Relaxed crystal structures

KCdZn2(BO3)2F (P-31c), relaxed in r2SCAN+rVV10:
{"group": "P-31c", "cell": {"a": 5.017, "c": 14.943}, "sites": [["K", "2a", 0, 0, 0.25], ["Cd", "2b", 0, 0, 0], ["Zn", "4f", "1/3", "2/3", 0.1158], ["B", "4f", "1/3", "2/3", 0.5958], ["O", "12i", 0.0678, 0.3846, 0.5961], ["F", "2c", "1/3", "2/3", 0.25]]}

In7GeIrO8 (F-43m), relaxed in r2SCAN+rVV10:
{"group": "F-43m", "cell": {"a": 10.134}, "sites": [["In", "4a", 0, 0, 0], ["In", "24g", 0.5006, 0.25, 0.25], ["Ge", "4b", 0.5, 0.5, 0.5], ["Ir", "4c", 0.25, 0.25, 0.25], ["O", "16e", 0.6015, 0.6015, 0.6015], ["O", "16e", 0.8796, 0.8796, 0.8796]]}

Rb2WO4 (C2/m), relaxed in r2SCAN+rVV10:
{"group": "C2/m", "cell": {"a": 12.783, "b": 6.189, "c": 7.814, "beta": 115.72}, "sites": [["Rb", "4i", 0.0109, 0, 0.238], ["Rb", "4i", 0.3455, 0, 0.257], ["W", "4i", 0.3258, 0, 0.7792], ["O", "4i", 0.1737, 0, 0.6253], ["O", "4i", 0.4111, 0, 0.6489], ["O", "8j", 0.142, 0.2653, 0.075]]}

Na2H4Te2O7 (P-1), relaxed in r2SCAN+rVV10:
{"group": "P-1", "cell": {"a": 5.549, "b": 5.999, "c": 11.5, "alpha": 93.36, "beta": 91.71, "gamma": 102.78}, "sites": [["Na", "2i", 0.1023, 0.2803, 0.0522], ["Na", "2i", 0.3932, 0.7143, 0.4317], ["H", "2i", 0.0952, 0.3896, 0.8096], ["H", "2i", 0.2209, 0.4684, 0.6411], ["H", "2i", 0.3126, 0.588, 0.8626], ["H", "2i", 0.4485, 0.6642, 0.687], ["Te", "2i", 0.0439, 0.982, 0.6376], ["Te", "2i", 0.4498, 0.9243, 0.1365], ["O", "2i", 0.0403, 0.7429, 0.3197], ["O", "2i", 0.1588, 0.4832, 0.8827], ["O", "2i", 0.2307, 0.055, 0.5023], ["O", "2i", 0.2673, 0.9962, 0.951], ["O", "2i", 0.3634, 0.5807, 0.6152], ["O", "2i", 0.3787, 0.1104, 0.7194], ["O", "2i", 0.4075, 0.2161, 0.1803]]}

LiLuW2O8 (P2/c), relaxed in r2SCAN+rVV10:
{"group": "P2/c", "cell": {"a": 4.953, "b": 5.815, "c": 10.795, "beta": 114.81}, "sites": [["Li", "2e", 0, 0.2228, 0.25], ["Lu", "2f", 0.5, 0.8163, 0.25], ["W", "4g", 0.2654, 0.3193, 0.015], ["O", "4g", 0.1555, 0.3931, 0.598], ["O", "4g", 0.2271, 0.1254, 0.1344], ["O", "4g", 0.2805, 0.1306, 0.8869], ["O", "4g", 0.3444, 0.4077, 0.3878]]}

KNbO3 (Amm2), relaxed in r2SCAN+rVV10:
{"group": "Amm2", "cell": {"a": 3.963, "b": 5.687, "c": 5.708}, "sites": [["K", "2a", 0, 0, 0], ["Nb", "2b", 0.5, 0, 0.4864], ["O", "2a", 0, 0, 0.5203], ["O", "4e", 0.5, 0.2477, 0.268]]}
